Relaxed surfaces of Ga4O5F2 (C2/m)

Miller indices refer to the conventional cell with roughly a = 12.3 Å, b = 3.1 Å, c = 14.0 Å, beta = 110.3°. A slab's termination, or an adsorbate's site, needn't be the most stable one. Unless it was free, the lattice is the bulk crystal's, which may come from another functional.

A (001) slab (4 F, 8 Ga and 10 O atoms), relaxed in r2SCAN+rVV10:
22
Lattice="3.0797 0 0 -1.5398 6.1334 0 0 0 26.2171" pbc="T T F"
F 1.54 5.317 7.091
F 0 3.179 8.205
Ga 0 0.032 8.595
O 1.54 1.028 8.88
Ga 1.54 2.889 9.313
O 1.54 4.783 9.932
O 0 2.729 10.68
Ga 0 4.637 11.326
O 1.54 0.411 11.653
Ga 0 1.376 11.966
O 1.54 4.298 12.483
O 0 1.835 13.734
Ga 1.54 4.758 14.251
O 0 5.722 14.564
Ga 1.54 1.497 14.891
O 1.54 3.404 15.537
O 0 1.35 16.286
Ga 0 3.244 16.904
O 0 5.106 17.337
Ga 1.54 6.102 17.622
F 1.54 2.954 18.012
F 0 0.816 19.126

A (001) slab (8 F, 16 Ga and 20 O atoms), relaxed in r2SCAN+rVV10 with the first 24 atoms held:
44
Lattice="3.0797 0 0 -1.5398 6.1334 0 0 0 39.3809" pbc="T T F"
O 1.54 4.256 12.457
O 0 1.878 13.76
Ga 1.54 4.736 14.24
O 0 5.72 14.558
Ga 1.54 1.495 14.933
O 1.54 3.417 15.587
O 0 1.354 16.347
Ga 0 3.265 16.961
O 0 5.144 17.357
Ga 1.54 6.114 17.72
F 1.54 2.958 18.101
F 0 0.86 19.247
F 0 4.644 20.134
F 1.54 2.546 21.28
Ga 0 5.523 21.661
O 0 0.36 22.024
Ga 0 2.239 22.42
O 0 4.15 23.034
O 1.54 2.087 23.794
Ga 1.54 4.009 24.448
O 1.54 5.917 24.823
Ga 1.54 0.767 25.141
O 0 3.626 25.621
O 1.54 1.248 26.924
F 1.54 5.312 7.082
F 0 3.17 8.21
Ga 0 0.023 8.588
O 1.54 1.014 8.882
Ga 1.54 2.873 9.321
O 1.54 4.779 9.929
O 0 2.714 10.678
Ga 0 4.635 11.313
O 1.54 0.41 11.684
Ga 0 1.385 11.994
Ga 0 4.119 27.387
O 1.54 5.094 27.697
Ga 0 0.868 28.068
O 0 2.79 28.703
O 1.54 0.725 29.451
Ga 1.54 2.631 30.06
O 1.54 4.489 30.498
Ga 0 5.481 30.793
F 0 2.333 31.171
F 1.54 0.191 32.299
